Relaxed crystal structures

UNi4In (F-43m), relaxed in r2SCAN:
{"group": "F-43m", "cell": {"a": 7.005}, "sites": [["U", "4a", 0, 0, 0], ["Ni", "16e", 0.6238, 0.6238, 0.6238], ["In", "4c", 0.25, 0.25, 0.25]]}

Ni2In3 (P-3m1), relaxed in r2SCAN:
{"group": "P-3m1", "cell": {"a": 4.384, "c": 5.286}, "sites": [["Ni", "2d", "1/3", "2/3", 0.1413], ["In", "1a", 0, 0, 0], ["In", "2d", "1/3", "2/3", 0.6466]]}

NiIn2 (Fm-3m), relaxed in r2SCAN:
{"group": "Fm-3m", "cell": {"a": 6.165}, "sites": [["Ni", "4a", 0, 0, 0], ["In", "8c", 0.25, 0.25, 0.25]]}

NiIn4 (Cmmm), relaxed in r2SCAN:
{"group": "Cmmm", "cell": {"a": 4.475, "b": 11.433, "c": 4.333}, "sites": [["Ni", "2a", 0, 0, 0], ["In", "4i", 0, 0.3699, 0], ["In", "4j", 0, 0.1409, 0.5]]}

NiIn2 (R-3m), relaxed in r2SCAN:
{"group": "R-3m", "cell": {"a": 4.393, "c": 20.677}, "sites": [["Ni", "6c", 0, 0, 0.3719], ["In", "3a", 0, 0, 0], ["In", "6c", 0, 0, 0.2444], ["In", "3b", 0, 0, 0.5]]}

UIn3 (I4/mmm), relaxed in r2SCAN:
{"group": "I4/mmm", "cell": {"a": 4.555, "c": 9.941}, "sites": [["U", "2a", 0, 0, 0], ["In", "2b", 0, 0, 0.5], ["In", "4d", 0, 0.5, 0.25]]}

UIn5 (Cmmm), relaxed in r2SCAN:
{"group": "Cmmm", "cell": {"a": 4.764, "b": 14.111, "c": 4.542}, "sites": [["U", "2a", 0, 0, 0], ["In", "2c", 0.5, 0, 0.5], ["In", "4i", 0, 0.3291, 0], ["In", "4j", 0, 0.1693, 0.5]]}

NiIn2 (I4/mcm), relaxed in r2SCAN:
{"group": "I4/mcm", "cell": {"a": 6.345, "c": 5.52}, "sites": [["Ni", "4a", 0, 0, 0.25], ["In", "8h", 0.1801, 0.6801, 0]]}

NiIn2 (I4/mmm), relaxed in r2SCAN:
{"group": "I4/mmm", "cell": {"a": 4.365, "c": 12.263}, "sites": [["Ni", "4e", 0, 0, 0.1176], ["In", "4c", 0, 0.5, 0], ["In", "4d", 0, 0.5, 0.25]]}

NiIn2 (P4/mmm), relaxed in r2SCAN:
{"group": "P4/mmm", "cell": {"a": 4.435, "c": 2.972}, "sites": [["Ni", "1a", 0, 0, 0], ["In", "2e", 0, 0.5, 0.5]]}

NiIn2 (Cmcm), relaxed in r2SCAN:
{"group": "Cmcm", "cell": {"a": 6.238, "b": 8.478, "c": 4.385}, "sites": [["Ni", "4c", 0, 0.1133, 0.25], ["In", "8g", 0.2422, 0.3704, 0.25]]}
